Relaxed point defects in InNaSSe (R3m)

Each is one defect in a periodic cell, named by the atoms that it adds and removes. Nearby atoms may have rearranged, and its site needn't be the most stable one. Unless it was free, the lattice is the bulk crystal's, which may come from another functional.

One Se vacancy (In23Na23S23Se22, charge +2), relaxed in r2SCAN:
91
Lattice="-11.7296 2.2574 -6.8016 0 -2.2574 -13.6033 -9.7747 -10.1581 0" pbc="T T T"
Se -19.608 -9.098 -18.811
Na -17.6 -7.896 -16.794
Na -13.684 -7.904 -16.799
Na -15.64 -4.532 -16.797
Na -5.85 -1.125 -16.792
Na -11.724 -4.616 -16.725
Na -9.666 -1.052 -16.706
S -13.645 -10.176 -14.975
S -17.556 -10.149 -14.985
S -15.624 -6.784 -15.002
S -11.733 -6.783 -14.999
S -7.828 -6.764 -15.023
S -13.667 -3.373 -15.031
S -9.772 -3.375 -15.024
S -5.835 -3.395 -14.995
S -11.724 -0.006 -15.023
In -19.549 -9.02 -13.55
In -7.811 -8.999 -13.564
In -17.592 -5.646 -13.568
In -13.691 -5.64 -13.556
In -9.774 -5.643 -13.561
In -5.899 -5.64 -13.571
In -11.729 -2.253 -13.561
In -15.629 -9.024 -13.533
In -11.741 -9.008 -13.54
In -7.813 -2.251 -13.547
In -3.919 -2.252 -13.533
Se -11.665 -11.374 -12.005
Se -17.601 -7.889 -11.989
Se -13.675 -7.913 -11.973
Se -9.765 -7.919 -12.005
Se -5.855 -7.902 -12.011
Se -15.648 -4.515 -12.008
Se -11.726 -4.519 -12.007
Se -7.802 -4.517 -12.002
Se -3.812 -4.538 -12.021
Se -13.701 -1.127 -12.006
Se -9.771 -1.123 -12.004
Se -5.848 -1.135 -11.979
Na -13.69 -3.408 -10.053
Na -9.776 -3.394 -10.052
Na -11.733 -0.007 -10.058
Na -13.691 -10.147 -9.999
Na -9.774 -10.146 -9.994
Na -19.551 -6.778 -10.045
Na -15.649 -6.772 -10.006
Na -11.729 -6.765 -10.002
Na -7.827 -6.765 -10
Na -5.809 -3.422 -10.049
Na -7.808 0.012 -10.036
Na -2.044 -3.324 -9.917
S -15.722 -2.306 -8.3
S -7.752 -2.292 -8.294
S -15.67 -9.029 -8.174
S -11.745 -9.018 -8.199
S -7.825 -9.023 -8.203
S -17.63 -5.668 -8.192
S -13.702 -5.615 -8.191
S -9.786 -5.603 -8.199
S -5.856 -5.648 -8.219
S -3.918 -2.24 -8.195
S -11.733 -2.179 -8.149
S -9.851 1.085 -8.133
In -13.871 -1.241 -6.956
In -9.595 -1.232 -6.947
In -9.791 -7.899 -6.759
In -15.658 -4.546 -6.754
In -7.804 -4.543 -6.774
In -3.916 -4.518 -6.758
In -1.96 -1.125 -6.751
In -17.591 -7.891 -6.722
In -13.687 -7.893 -6.744
In -11.736 -4.524 -6.736
In -5.845 -1.121 -6.744
Se -9.791 -10.154 -5.199
Se -15.639 -6.757 -5.166
Se -11.74 -6.755 -5.184
Se -7.846 -6.76 -5.21
Se -5.899 -3.376 -5.215
Se -13.654 -3.293 -5.214
Se -9.818 -3.281 -5.219
Se -7.924 -0.005 -5.204
Se -3.934 0.014 -5.175
Na -5.928 -5.683 -3.253
Na -9.777 -5.581 -3.253
Na -11.749 -9.014 -3.23
Na -7.813 -2.251 -3.2
Na -3.925 -2.244 -3.24
S -9.772 -7.82 -1.489
S -1.879 -1.171 -1.337
In -9.774 -9.944 -0.136

One Na vacancy (In23Na22S23Se23, charge -1), relaxed in r2SCAN:
91
Lattice="-11.7296 2.2574 -6.8016 0 -2.2574 -13.6033 -9.7747 -10.1581 0" pbc="T T T"
In -11.733 -0.019 -20.39
Se -19.564 -9.021 -18.805
Se -11.733 -2.262 -18.802
Na -17.591 -7.902 -16.837
Na -13.68 -7.909 -16.837
Na -15.645 -4.523 -16.824
Na -11.732 -4.524 -16.839
Na -9.771 -1.137 -16.84
Na -5.848 -1.137 -16.835
S -17.58 -10.148 -15.056
S -11.727 -0.001 -15.066
S -13.676 -10.158 -15.035
S -15.633 -6.774 -15.03
S -11.726 -6.781 -15.031
S -7.817 -6.776 -15.027
S -13.674 -3.403 -15.047
S -9.781 -3.404 -15.048
S -5.874 -3.388 -15.021
In -19.554 -9.033 -13.59
In -15.637 -9.04 -13.589
In -11.731 -9.038 -13.578
In -7.822 -9.039 -13.579
In -17.591 -5.641 -13.574
In -13.682 -5.641 -13.582
In -9.775 -5.641 -13.583
In -5.869 -5.637 -13.571
In -11.728 -2.25 -13.586
In -3.893 -2.274 -13.564
In -7.837 -2.247 -13.58
Se -13.686 -1.128 -12.057
Se -9.766 -1.132 -12.059
Se -11.718 -11.276 -12.002
Se -17.591 -7.905 -12.026
Se -13.688 -7.898 -12.025
Se -9.777 -7.895 -12.023
Se -5.871 -7.903 -12.02
Se -15.633 -4.519 -12.014
Se -11.729 -4.514 -12.019
Se -7.828 -4.514 -12.011
Se -3.92 -4.533 -11.994
Se -5.858 -1.129 -12.023
Na -13.689 -10.154 -10.037
Na -9.771 -10.147 -10.033
Na -19.591 -6.84 -10.037
Na -15.648 -6.774 -10.027
Na -11.738 -6.766 -10.033
Na -7.818 -6.76 -10.029
Na -5.873 -3.379 -10.031
Na -1.967 -3.392 -10.032
Na -13.648 -3.318 -10.034
Na -9.81 -3.323 -10.024
Na -7.894 0.001 -10.038
S -11.745 -9.024 -8.253
S -15.647 -9.037 -8.234
S -7.795 -9.025 -8.247
S -9.764 -5.655 -8.221
S -17.603 -5.64 -8.233
S -13.694 -5.64 -8.237
S -5.85 -5.636 -8.217
S -15.642 -2.255 -8.227
S -11.73 -2.296 -8.183
S -7.821 -2.263 -8.226
S -3.919 -2.244 -8.248
S -9.753 1.139 -8.19
In -17.621 -7.918 -6.773
In -13.69 -7.9 -6.793
In -9.775 -7.919 -6.779
In -15.645 -4.519 -6.783
In -11.731 -4.498 -6.766
In -7.819 -4.519 -6.763
In -3.885 -4.501 -6.77
In -13.676 -1.125 -6.784
In -9.788 -1.126 -6.785
In -5.867 -1.129 -6.779
In -1.95 -1.131 -6.788
Se -9.776 -10.148 -5.262
Se -15.652 -6.781 -5.229
Se -11.74 -6.765 -5.224
Se -7.812 -6.776 -5.207
Se -13.71 -3.387 -5.202
Se -9.761 -3.386 -5.195
Se -5.858 -3.382 -5.213
Se -7.816 -0.018 -5.202
Se -3.909 0.004 -5.224
Na -11.694 -9.089 -3.234
Na -9.771 -5.649 -3.237
Na -5.855 -5.64 -3.227
Na -7.809 -2.259 -3.226
Na -3.841 -2.257 -3.227
S -9.775 -7.903 -1.431
S -1.986 -1.116 -1.385

Na in place of one In atom (In22Na24S23Se23, charge -2), relaxed in r2SCAN:
92
Lattice="-11.7296 2.2574 -6.8016 0 -2.2574 -13.6033 -9.7747 -10.1581 0" pbc="T T T"
Se -11.732 -2.363 -18.753
Se -19.462 -8.982 -18.75
Na -17.587 -7.897 -16.852
Na -9.813 -1.11 -16.888
Na -13.678 -7.906 -16.837
Na -15.642 -4.524 -16.843
Na -11.735 -4.52 -16.845
Na -5.861 -1.129 -16.823
S -17.604 -10.151 -15.031
S -13.697 -10.146 -15.046
S -15.651 -6.768 -15.038
S -11.75 -6.733 -15.018
S -7.81 -6.735 -15.005
S -13.696 -3.377 -15.025
S -9.786 -3.372 -15.017
S -5.895 -3.374 -15.006
S -11.731 0.007 -15.021
In -11.692 -9.082 -13.57
In -7.865 -9.086 -13.559
In -19.542 -9.03 -13.574
In -15.63 -9.038 -13.577
In -17.594 -5.65 -13.579
In -13.68 -5.639 -13.578
In -9.778 -5.647 -13.569
In -5.863 -5.635 -13.572
In -11.733 -2.254 -13.573
In -7.824 -2.255 -13.57
In -3.84 -2.266 -13.569
Se -11.821 -11.232 -11.954
Se -17.591 -7.896 -12.017
Se -13.691 -7.872 -12.034
Se -9.788 -7.875 -11.984
Se -5.886 -7.879 -12.025
Se -15.642 -4.509 -12.013
Se -11.731 -4.498 -12.003
Se -7.839 -4.506 -11.993
Se -3.931 -4.521 -11.984
Se -13.675 -1.126 -12.006
Se -9.791 -1.119 -12.009
Se -5.881 -1.136 -12.028
Na -9.77 -10.203 -10.092
Na -1.921 -3.366 -10.087
Na -13.679 -10.152 -10.041
Na -19.58 -6.791 -9.961
Na -15.642 -6.779 -10.018
Na -11.736 -6.779 -10.029
Na -7.823 -6.777 -10.038
Na -13.684 -3.384 -10.011
Na -9.764 -3.377 -10.014
Na -5.853 -3.387 -10.03
Na -11.73 0.042 -9.953
Na -7.769 -0.027 -10.033
S -9.611 1.035 -8.297
S -15.594 -9.039 -8.218
S -11.702 -9.039 -8.221
S -7.826 -9.033 -8.225
S -17.587 -5.652 -8.238
S -13.667 -5.651 -8.24
S -9.771 -5.657 -8.231
S -5.856 -5.656 -8.225
S -15.644 -2.29 -8.215
S -11.721 -2.273 -8.238
S -7.788 -2.292 -8.211
S -3.9 -2.266 -8.218
In -17.66 -7.912 -6.759
In -13.679 -7.908 -6.778
In -9.769 -7.903 -6.769
In -15.661 -4.523 -6.774
In -11.733 -4.503 -6.775
In -7.816 -4.518 -6.778
In -3.904 -4.51 -6.768
In -13.662 -1.069 -6.766
In -9.801 -1.064 -6.763
In -5.863 -1.124 -6.768
In -1.953 -1.13 -6.766
Se -9.768 -10.163 -5.203
Se -15.622 -6.793 -5.235
Se -11.721 -6.776 -5.218
Se -7.808 -6.779 -5.214
Se -13.71 -3.403 -5.235
Se -9.752 -3.396 -5.234
Se -5.856 -3.395 -5.201
Se -7.795 -0.017 -5.18
Se -3.893 -0.007 -5.201
Na -11.693 -9.053 -3.154
Na -5.88 -5.656 -3.198
Na -9.771 -5.585 -3.231
Na -3.951 -2.284 -3.218
Na -7.826 -2.247 -3.209
S -9.774 -7.716 -1.497
S -2.106 -1.216 -1.494
Na -9.771 -10.156 -0.026
